Relaxed structures from a DFT study of gaseous MoCl(PMe3); name: chloro(trimethylphosphine)molybdenum

They can include metastable forms and fragments. An ion may have rearranged or come apart. Learned potentials proposed many of the starting structures.

The neutral form of MoCl(PMe3) (3 C, 1 Cl, 9 H, 1 Mo and 1 P atoms, sextet), relaxed in ωB97X-D3(BJ):
15
pbc="F F F"
Mo 1.541 0.534 2.201
Cl 2.868 0.972 4.092
C 0.016 1.384 -1.048
P 0.136 0.052 0.193
C 0.66 -1.374 -0.818
C -1.618 -0.331 0.521
H -0.406 2.284 -0.578
H 1.022 1.631 -1.417
H -0.619 1.085 -1.896
H 1.685 -1.207 -1.181
H 0.662 -2.281 -0.197
H -0.01 -1.523 -1.679
H -2.165 -0.537 -0.412
H -2.087 0.52 1.036
H -1.684 -1.208 1.181

The cation of MoCl(PMe3) (3 C, 1 Cl, 9 H, 1 Mo and 1 P atoms, charge +1, quintet), relaxed in ωB97X-D3(BJ):
15
pbc="F F F"
Mo -1.751 1.052 1.839
Cl -3.449 0.699 0.419
C -0.066 1.062 -1.246
P -0.069 0.142 0.308
C 1.632 0.158 0.924
C -0.453 -1.572 -0.109
H -1.073 1.033 -1.685
H 0.214 2.109 -1.065
H 0.654 0.61 -1.946
H 1.95 1.189 1.139
H 2.305 -0.268 0.165
H 1.71 -0.442 1.843
H 0.277 -1.951 -0.84
H -0.418 -2.198 0.794
H -1.463 -1.623 -0.539

The anion of MoCl(PMe3) (3 C, 1 Cl, 9 H, 1 Mo and 1 P atoms, charge -1, quintet), relaxed in ωB97X-D3(BJ):
15
pbc="F F F"
Mo 0.132 -1.842 -1.987
Cl 0.233 -3.467 -3.732
C 0.968 1.357 -0.425
P 0.018 -0.203 -0.221
C -1.633 0.485 0.2
C 0.587 -0.703 1.453
H 0.842 2.033 0.439
H 0.631 1.861 -1.343
H 2.033 1.11 -0.551
H -2.058 0.959 -0.697
H -1.577 1.222 1.02
H -2.299 -0.342 0.488
H -0.003 -1.57 1.784
H 1.639 -1.018 1.39
H 0.487 0.117 2.185
